Relaxed structures: amorphous Zr74Si18Cu8

A learned potential made each cell by melting and quenching, and DFT then relaxed it at 0 K.

A cell of the glass, with its volume free (8 Cu, 18 Si and 74 Zr atoms), relaxed in r2SCAN:
100
Lattice="12.7276 0 0 0 12.7276 0 0 0 12.7276" pbc="T T T"
Zr 11.076 4.368 0.128
Zr 1.606 3.972 0.214
Zr 11.611 10.095 0.281
Zr 9.26 1.437 0.625
Si 12.252 1.955 0.569
Zr 0.407 7.047 0.852
Zr 8.317 5.013 1.426
Zr 9.132 8.294 1.444
Zr 5.989 7.981 1.526
Zr 7.269 11.18 1.563
Si 1.159 10.981 1.801
Zr 3.874 11.858 1.755
Si 3.689 3.533 1.909
Zr 3.392 6.328 1.946
Zr 5.83 1.658 2.127
Zr 11.628 12.485 2.089
Zr 1.735 1.433 2.536
Si 9.834 10.573 2.732
Zr 10.919 2.908 2.786
Zr 11.027 6.228 2.853
Zr 2.766 9.102 2.937
Cu 8.189 2.915 3.04
Zr 1.084 4.427 3.034
Zr 5.923 4.854 3.127
Cu 5.282 10.022 3.225
Zr 12.25 9.259 3.325
Si 1.128 7.046 3.531
Si 7.875 6.958 3.475
Zr 8.861 0.432 3.58
Zr 7.732 9.657 4.201
Si 12.039 0.982 4.399
Zr 5.662 12.389 4.386
Zr 4 2.929 4.52
Zr 1.157 11.653 4.493
Zr 5.131 7.641 4.558
Cu 11.495 4.096 4.917
Zr 8.904 4.775 4.902
Cu 3.633 10.657 4.942
Zr 10.031 8.048 5.03
Zr 3.092 5.751 5.078
Zr 10.77 11.328 5.221
Zr 6.908 2.306 5.378
Zr 1.084 2.916 5.534
Zr 12.388 6.351 5.695
Si 5.769 4.942 5.879
Zr 10.024 1.987 6.12
Zr 2.157 8.332 6.102
Zr 8.025 11.937 6.208
Zr 3.072 0.747 6.256
Zr 7.366 7.287 6.371
Zr 5.587 10.05 6.686
Zr 12.401 9.75 6.822
Zr 0.099 0.484 6.991
Si 9.731 6.094 7.244
Zr 2.495 11.012 7.455
Zr 5.688 0.448 7.622
Zr 4.309 3.35 7.628
Zr 11.933 4.046 7.678
Zr 9.217 9.272 7.667
Zr 1.752 5.476 7.755
Zr 4.709 6.785 7.82
Cu 8.164 1.318 7.942
Zr 7.684 4.068 7.874
Si 1.702 2.582 8.244
Zr 10.571 11.99 8.272
Zr 11.73 7.415 8.652
Cu 10.953 1.859 8.833
Si 6.516 8.775 8.847
Zr 7.584 11.436 9.251
Cu 0.658 0.46 9.469
Zr 3.3 0.666 9.534
Zr 8.118 6.815 9.452
Zr 2.186 7.917 9.491
Zr 10.28 4.579 9.718
Si 5.78 5.055 9.686
Zr 4.378 10.145 9.737
Zr 5.918 2.372 10.097
Zr 0.96 10.691 10.06
Zr 3.12 4.378 10.185
Zr 10.372 9.927 10.349
Zr 8.838 1.474 10.406
Zr 0.142 2.677 10.651
Zr 0.257 5.636 10.667
Zr 5.052 7.425 11.074
Si 12.66 8.384 11.141
Zr 8.06 4.377 11.234
Zr 11.32 12.697 11.231
Zr 7.486 9.392 11.504
Zr 10.296 7.013 11.659
Si 3.47 11.708 11.716
Zr 6.125 12.524 11.735
Si 8.824 11.73 11.898
Si 2.689 6.389 12.024
Si 7.519 6.824 12.277
Zr 1.18 0.039 12.46
Zr 3.75 1.703 12.501
Zr 2.377 9.225 12.524
Cu 6.836 2.443 12.595
Zr 5.204 4.756 12.629
Si 5.062 10.045 12.567

A cell of the glass, with its volume free (8 Cu, 18 Si and 74 Zr atoms), relaxed in r2SCAN:
100
Lattice="12.7244 0 0 0 12.7244 0 0 0 12.7244" pbc="T T T"
Zr 12.609 1.102 0.012
Si 4.971 6.778 0.321
Zr 3.026 8.793 0.255
Si 0.813 10.832 0.252
Zr 0.001 4.478 0.591
Zr 10.087 5.578 0.79
Zr 9.048 8.456 0.968
Zr 10.79 11.091 0.978
Zr 2.638 2.191 1.078
Si 10.672 2.596 1.264
Zr 7.946 3.202 1.273
Zr 5.936 9.273 1.28
Zr 7.265 6.189 1.416
Zr 4.994 4.108 1.456
Si 1.458 6.826 1.582
Zr 3.307 11.799 1.583
Si 6.097 11.945 1.56
Zr 8.498 0.401 2.044
Si 2.298 4.608 2.233
Zr 1.118 9.299 2.669
Zr 0.424 12.459 2.674
Zr 11.796 6.668 2.816
Zr 3.901 6.712 2.866
Si 3.807 9.503 2.932
Zr 5.457 1.505 3.121
Zr 10.937 9.256 3.24
Zr 0.328 2.941 3.25
Zr 8.352 10.504 3.333
Zr 10.054 4.247 3.464
Si 2.641 1.028 3.62
Zr 8.979 7.148 3.794
Zr 10.722 1.323 3.973
Zr 6.304 8.263 3.959
Si 8.034 2.286 4.055
Zr 6.711 4.642 4.084
Zr 5.482 11.332 4.306
Zr 3.517 3.715 4.534
Zr 1.038 5.695 4.565
Zr 2.132 11.128 4.967
Zr 11.327 11.533 5.02
Zr 3.516 8.484 5.359
Si 5.123 6.259 5.454
Zr 0.763 1.016 5.746
Si 11.64 3.358 5.665
Zr 0.106 8.583 5.654
Zr 8.334 0.033 5.765
Zr 10.891 6.117 5.858
Zr 3.809 0.735 6.128
Zr 6.177 2.21 6.183
Zr 8.959 3.666 6.348
Zr 9.892 9.249 6.284
Zr 7.685 6.866 6.369
Zr 7.07 9.915 6.419
Si 4.215 10.587 6.822
Zr 2.949 6.004 6.92
Zr 1.188 3.719 7.225
Zr 10.849 1.111 7.271
Si 3.846 3.278 7.304
Si 0.318 6.401 7.371
Zr 6.148 4.658 7.648
Zr 12.286 10.87 7.746
Zr 2.034 8.766 7.889
Zr 5.992 12.236 7.983
Zr 5.234 7.976 8.056
Cu 9.458 6.279 8.177
Zr 2.299 12.02 8.262
Zr 8.157 1.792 8.556
Zr 11.313 4.359 8.566
Cu 2.463 1.876 8.696
Zr 9.168 11.608 8.728
Zr 11.593 8.169 9.006
Zr 8.517 8.762 8.99
Si 8.493 4.376 9.336
Cu 7.107 6.424 9.344
Zr 5.047 1.945 9.441
Cu 4.119 10.128 9.353
Zr 3.928 5.031 9.544
Zr 12.594 1.208 9.564
Cu 6.634 10.405 9.672
Zr 1.174 6.395 9.898
Cu 3.521 7.797 10.324
Zr 1.558 9.839 10.409
Si 7.052 0.111 10.453
Zr 1.285 3.342 10.77
Zr 11.714 11.316 10.773
Zr 9.357 6.542 10.96
Cu 7.695 2.475 11.069
Cu 11.817 5.599 11.104
Zr 10.389 3.247 11.229
Zr 6.279 8.244 11.235
Zr 2.408 0.22 11.306
Si 10.123 9.218 11.272
Zr 6.407 4.718 11.394
Si 3.983 3.159 11.645
Zr 4.94 11.259 11.618
Zr 9.58 0.685 11.837
Zr 8.004 10.941 12.194
Zr 2.778 5.549 12.344
Zr 12.334 8.072 12.607
Zr 5.782 1.376 12.682

A cell of the glass, with its volume free (8 Cu, 18 Si and 74 Zr atoms), relaxed in r2SCAN:
100
Lattice="12.7149 0 0 0 12.7149 0 0 0 12.7149" pbc="T T T"
Zr 11.962 0.501 0.265
Si 8.354 8.77 0.423
Cu 10.485 2.715 0.489
Cu 10.175 5.044 0.561
Zr 4.01 11.972 0.724
Zr 3.241 6.676 0.949
Zr 0.28 4.771 1.019
Zr 10.897 7.95 1.179
Zr 6.821 10.919 1.386
Zr 6.275 1.328 1.451
Zr 8.087 6.245 1.496
Zr 5.559 4.361 1.639
Zr 1.093 10.004 1.555
Si 11.277 10.926 1.722
Si 1.588 12.709 1.684
Cu 2.959 3.918 1.753
Cu 0.819 2.37 2.245
Zr 4.083 9.435 2.265
Zr 9.32 0.233 2.365
Si 11.242 2.229 2.602
Zr 0.633 7.194 2.614
Zr 8.542 3.522 2.702
Zr 6.635 8.198 2.965
Zr 9.197 9.732 3.074
Si 4.957 12.149 3.298
Zr 11.21 4.955 3.354
Zr 3.085 1.57 3.477
Zr 4.217 6.559 3.648
Zr 12.431 12.707 3.665
Si 6.899 5.442 3.9
Zr 1.762 4.844 3.983
Zr 2.444 11.221 3.993
Zr 11.995 9.75 4.125
Zr 6.596 1.659 4.283
Zr 9.246 6.849 4.521
Zr 7.374 11.426 4.522
Zr 2.076 8.381 4.748
Zr 9.94 2.067 4.91
Zr 4.787 3.982 4.893
Si 10.028 11.993 4.857
Zr 0.176 2.729 4.964
Zr 4.986 9.431 5.149
Si 7.814 8.907 5.533
Zr 12.144 7.3 5.749
Si 1.563 0.464 5.818
Zr 4.439 12.56 6.043
Zr 6.297 6.753 6.21
Zr 7.916 4.133 6.272
Zr 10.882 4.85 6.448
Cu 0.842 5.077 6.658
Zr 3.308 6.296 6.662
Zr 0.736 10.488 6.669
Zr 8.008 0.575 6.81
Zr 2.869 2.701 6.797
Zr 9.919 10.226 6.796
Zr 11.561 0.359 6.933
Si 5.813 2.378 6.865
Cu 1.398 7.824 7.582
Zr 3.552 9.687 7.645
Zr 6.682 10.396 7.558
Si 9.796 2.518 7.671
Zr 9.181 7.423 7.794
Si 11.829 8.751 8.13
Zr 12.587 3.018 8.367
Zr 4.897 4.516 8.385
Zr 2.086 12.493 8.569
Zr 5.297 0.542 8.728
Cu 2.123 4.857 8.722
Si 7.404 5.545 8.686
Zr 5.797 7.783 8.99
Zr 12.592 6.269 9.171
Zr 7.366 2.741 9.3
Zr 8.769 11.998 9.269
Zr 9.956 4.62 9.44
Zr 11.75 11.464 9.609
Zr 2.762 2.504 9.741
Zr 1.33 9.452 9.742
Zr 3.307 7.359 10.089
Zr 10.278 1.635 10.248
Zr 4.557 10.476 10.329
Si 0.327 1.145 10.447
Zr 7.739 9.572 10.406
Zr 10.65 8.581 10.536
Si 3.873 0.314 10.968
Zr 5.876 5.464 11.151
Zr 8.478 6.71 11.207
Zr 12.4 3.692 11.268
Zr 2.635 4.904 11.408
Zr 6.72 0.042 11.453
Si 11.217 6.182 11.612
Zr 1.586 11.702 11.628
Zr 5.083 2.677 11.654
Zr 0.786 7.555 12.093
Cu 12.094 10.147 12.161
Zr 7.972 3.522 12.322
Si 3.024 9.263 12.263
Zr 9.604 11.087 12.327
Zr 5.693 8.279 12.408
Si 9.022 1.009 12.546
Zr 2.272 1.956 12.687

A cell of the glass, with its volume free (8 Cu, 18 Si and 74 Zr atoms), relaxed in r2SCAN:
100
Lattice="12.7088 0 0 0 12.7088 0 0 0 12.7088" pbc="T T T"
Zr 5.944 0.539 0.254
Zr 8.999 0.026 0.363
Zr 5.928 5.595 0.361
Zr 11.976 6.913 0.463
Zr 0.933 3.912 0.598
Zr 2.904 6.299 0.948
Zr 8.656 7.425 0.853
Zr 10.947 2.317 1.126
Zr 4.382 3.2 1.384
Zr 11.733 11.634 1.364
Si 10.118 5.035 1.473
Cu 1.69 11.468 1.603
Zr 8.033 2.775 1.714
Si 10.642 9 1.909
Zr 5.593 7.894 2.048
Cu 3.363 9.48 2.048
Cu 9.063 10.762 2.05
Zr 6.093 10.99 2.262
Zr 4.083 0.491 2.615
Si 0.71 6.145 2.724
Zr 0.577 8.98 2.66
Zr 0.847 1.263 2.897
Cu 7.23 0.58 2.993
Si 4.752 5.475 3.135
Zr 7.779 5.523 3.185
Zr 11.611 3.969 3.442
Zr 2.309 4.054 3.407
Zr 10.811 6.938 3.545
Zr 8.014 8.714 3.48
Zr 10.332 0.677 3.7
Si 12.62 11.556 3.847
Zr 2.945 7.441 4.023
Zr 5.865 3.062 4.094
Zr 2.53 11.169 4.194
Si 8.267 11.493 4.315
Si 9.069 3.275 4.426
Zr 10.594 10.002 4.417
Zr 5.034 9.597 4.563
Zr 3.174 1.528 5.218
Zr 5.953 6.995 5.248
Zr 5.485 12.261 5.322
Si 8.649 6.913 5.413
Zr 0.637 6.178 5.538
Zr 7.755 1.263 5.605
Zr 0.75 3.048 5.724
Zr 0.275 0.149 6.093
Zr 3.485 4.952 6.072
Zr 10.561 5.065 6.144
Zr 0.491 9.453 6.074
Cu 10.643 7.914 6.264
Zr 7.897 9.609 6.37
Zr 7.53 4.476 6.493
Zr 10.173 11.817 6.717
Zr 10.224 2.066 6.803
Zr 3.617 8.231 6.995
Zr 5.304 2.653 7.188
Zr 2.7 11.263 7.157
Cu 5.512 10.447 7.316
Si 5.513 6.047 7.794
Si 4.605 0.123 7.982
Si 1.906 6.525 8.118
Zr 8.368 6.887 8.123
Zr 7.366 12.484 8.126
Zr 0.372 4.228 8.231
Si 7.751 2.45 8.309
Si 0.114 11.286 8.349
Zr 2.729 2.333 8.397
Si 6.017 8.411 8.365
Zr 11.907 6.739 8.505
Zr 10.861 9.399 8.616
Cu 3.615 4.93 8.801
Zr 12.462 1.302 8.9
Zr 9.769 4.272 8.929
Zr 1.722 9.138 9.214
Zr 8.098 9.8 9.561
Zr 6.502 4.472 9.724
Zr 4.974 10.578 9.922
Zr 10.137 12.137 9.921
Zr 2.449 12.59 9.962
Zr 5.333 1.407 10.177
Zr 4.036 7.194 10.277
Si 1.204 2.93 10.694
Zr 9.873 7.182 10.683
Si 12.34 8.371 10.782
Si 7.366 12.256 10.787
Zr 8.622 2.015 10.911
Zr 1.254 6.031 10.863
Zr 6.843 7.51 10.953
Zr 11.509 4.229 11.157
Zr 0.258 11.146 11.174
Zr 3.717 3.945 11.341
Zr 12.012 1.139 11.767
Zr 8.594 4.834 11.979
Zr 10.349 9.797 12.029
Si 6.387 3.131 12.116
Cu 4.605 8.659 12.432
Zr 1.823 8.795 12.374
Zr 7.003 10.159 12.517
Zr 3.672 11.219 12.643
Zr 2.329 1.227 12.683

A cell of the glass, with its volume free (8 Cu, 18 Si and 74 Zr atoms), relaxed in r2SCAN:
100
Lattice="12.743 0 0 0 12.743 0 0 0 12.743" pbc="T T T"
Zr 8.935 6.549 0.259
Zr 6.266 10.816 0.253
Zr 3.412 1.727 0.435
Cu 0.122 7.395 0.424
Zr 8.297 3.473 0.632
Zr 11.568 4.955 0.655
Zr 2.679 8.138 0.728
Zr 10.963 1.596 0.848
Zr 2.272 5.013 0.934
Si 0.779 2.755 1.039
Zr 5.177 4.236 1.094
Zr 5.663 7.707 1.067
Si 11.863 11.622 1.117
Zr 10.918 8.972 1.43
Zr 6.228 0.905 1.507
Zr 9.067 11.581 1.525
Si 8.08 8.97 1.803
Cu 4.222 10.015 1.807
Cu 7.131 5.713 1.883
Zr 1.187 10.197 2.265
Zr 0.749 0.687 2.713
Si 9.93 3.517 2.732
Zr 3.61 12.371 2.774
Zr 0.843 6.987 3.043
Zr 3.043 2.832 3.102
Zr 9.955 6.274 3.176
Zr 12.709 3.954 3.405
Zr 6.335 10.733 3.442
Zr 4.015 5.672 3.468
Zr 8.456 1.125 3.642
Si 11.064 1.669 3.819
Zr 7.039 3.957 3.788
Zr 11.507 11.591 3.929
Zr 6.847 7.421 3.979
Zr 3.663 8.655 3.981
Si 11.483 8.533 4.124
Zr 9.08 9.888 4.12
Zr 5.493 1.048 4.515
Si 1.599 11.632 4.548
Si 4.595 3.497 5.359
Zr 10.066 3.819 5.458
Si 2.276 6.887 5.493
Zr 2.778 1.218 5.692
Zr 0.076 2.09 5.745
Zr 12.24 6.13 5.696
Zr 0.928 9.214 5.671
Si 5.725 9.139 5.848
Zr 3.987 11.213 5.826
Zr 9.372 7.254 5.868
Cu 7.57 5.38 5.957
Zr 7.395 11.987 6.07
Zr 2.072 4.266 6.224
Zr 4.892 6.119 6.155
Zr 10.343 0.7 6.413
Zr 7.332 2.537 6.503
Cu 7.936 9.449 6.538
Zr 10.824 10.049 6.455
Zr 0.43 11.98 6.994
Zr 3.455 8.751 7.454
Zr 5.197 0.437 7.781
Cu 11.265 7.473 7.905
Zr 6.81 7.477 8.034
Si 9.604 2.756 8.106
Zr 4.356 3.144 8.105
Si 6.437 4.815 8.116
Zr 1.226 6.793 8.057
Zr 12.013 4.212 8.291
Zr 9.129 5.436 8.254
Zr 1.412 1.723 8.578
Zr 5.863 10.423 8.586
Si 10.896 11.703 8.595
Zr 8.412 0.11 8.807
Zr 9.179 9.403 8.906
Zr 12.718 9.527 8.877
Si 1.971 4.336 9.026
Zr 4.105 6.118 9.098
Zr 2.794 11.363 9.085
Zr 7.256 2.695 9.608
Si 0.244 12.07 9.809
Zr 11.115 1.419 9.984
Si 8.509 7.08 10.32
Zr 2.878 8.636 10.408
Cu 2.927 0.945 10.575
Cu 7.551 11.064 10.614
Zr 11.204 7.319 10.734
Zr 5.442 0.2 10.751
Zr 9.91 4.341 10.874
Zr 6 8.379 10.86
Zr 3.703 3.588 11.007
Zr 6.612 5.244 11.025
Zr 0.417 3.337 11.145
Zr 1.393 6.152 11.087
Zr 10.697 11.509 11.35
Zr 8.263 0.662 11.861
Si 4.119 6.285 11.853
Zr 8.831 9.303 11.943
Zr 0.487 9.888 11.905
Si 6.069 2.527 12.034
Zr 0.776 0.391 12.19
Zr 3.212 11.217 12.397

A cell of the glass, with its volume free (8 Cu, 18 Si and 74 Zr atoms), relaxed in r2SCAN:
100
Lattice="12.7455 0 0 0 12.7455 0 0 0 12.7455" pbc="T T T"
Si 11.238 11.742 0.105
Zr 3.308 4.804 0.247
Zr 1.58 7.532 0.222
Zr 3.67 12.193 0.169
Zr 11.247 1.679 0.409
Si 3.976 9.311 0.413
Zr 9.069 9.85 0.678
Cu 1.687 10.122 0.666
Zr 8.049 2.008 1.006
Zr 1.602 2.159 1.041
Zr 6.474 5.261 0.964
Zr 6.519 11.743 1.3
Zr 4.782 2.028 1.434
Zr 6.4 8.442 1.458
Zr 11.719 9.328 1.531
Si 12.214 6.672 1.722
Zr 9.323 7.032 2.09
Zr 11.152 4.236 2.221
Zr 0.284 11.818 2.204
Zr 9.829 12.246 2.39
Si 8.451 4.399 2.543
Zr 3.859 7.227 2.473
Zr 1.483 5.092 2.695
Si 2.596 0.297 2.752
Si 4.567 4.641 2.764
Zr 3.527 10.416 2.858
Si 7.476 0.587 3.279
Zr 1.077 8.59 3.412
Zr 0.134 1.842 3.581
Zr 7.871 9.952 3.555
Zr 9.795 2.114 3.789
Zr 3.019 2.691 3.861
Zr 6.505 3.088 4.035
Zr 6.624 6.368 4.045
Si 5.463 8.885 4.024
Zr 4.859 0.316 4.287
Zr 11.575 6.774 4.405
Zr 10.887 9.89 4.526
Si 9.009 7.657 4.736
Si 11.516 12.553 4.758
Si 12.007 4.063 4.902
Zr 1.654 11.423 5.054
Zr 9.306 4.845 5.186
Zr 4.114 5.203 5.437
Zr 8.795 12.329 5.511
Zr 1.32 6.037 5.592
Zr 3.366 8.476 5.559
Si 4.622 2.595 5.983
Zr 4.889 10.985 5.959
Cu 8.373 2.229 6.238
Cu 0.747 0.616 6.345
Zr 7.037 8.926 6.327
Zr 0.401 8.785 6.432
Zr 1.702 3.188 6.511
Zr 11.296 1.964 6.644
Si 3.281 0.511 6.813
Cu 7.98 6.589 6.755
Zr 6.671 4.263 7.016
Cu 5.42 6.823 7.135
Zr 10.308 8.061 7.145
Zr 6.214 0.807 7.203
Cu 9.087 10.414 7.272
Zr 11.56 11.381 7.392
Zr 11.759 5.267 7.459
Si 9.359 3.614 7.762
Zr 2.814 6.723 8.028
Zr 1.62 10.795 8.37
Zr 9.166 0.686 8.514
Zr 4.562 9.329 8.474
Zr 4.217 2.563 8.632
Zr 1.351 1.189 8.813
Zr 7.06 11.173 8.813
Zr 9.182 5.902 9.214
Zr 6.931 7.855 9.211
Zr 0.119 7.603 9.366
Zr 1.397 4.25 9.515
Zr 4.036 12.233 9.456
Zr 4.821 5.133 9.578
Zr 7.427 3.008 9.69
Zr 11.09 3.005 9.698
Zr 9.502 9.657 9.862
Zr 11.415 0.021 10.22
Si 11.585 5.448 10.325
Cu 2.41 6.385 10.714
Zr 2.653 9.33 10.737
Si 7.1 5.378 10.973
Zr 12.247 9.953 11.049
Si 0.46 2.112 11.212
Si 9.28 1.886 11.279
Zr 3.298 2.175 11.312
Zr 6.112 0.619 11.392
Zr 6.008 10.162 11.358
Zr 1.207 12.205 11.574
Zr 4.863 7.238 11.684
Zr 8.746 12.071 11.684
Cu 5.701 3.513 11.764
Zr 7.999 7.639 11.904
Zr 10.98 7.395 12.086
Zr 9.441 4.559 12.258
Zr 0.193 4.646 12.53
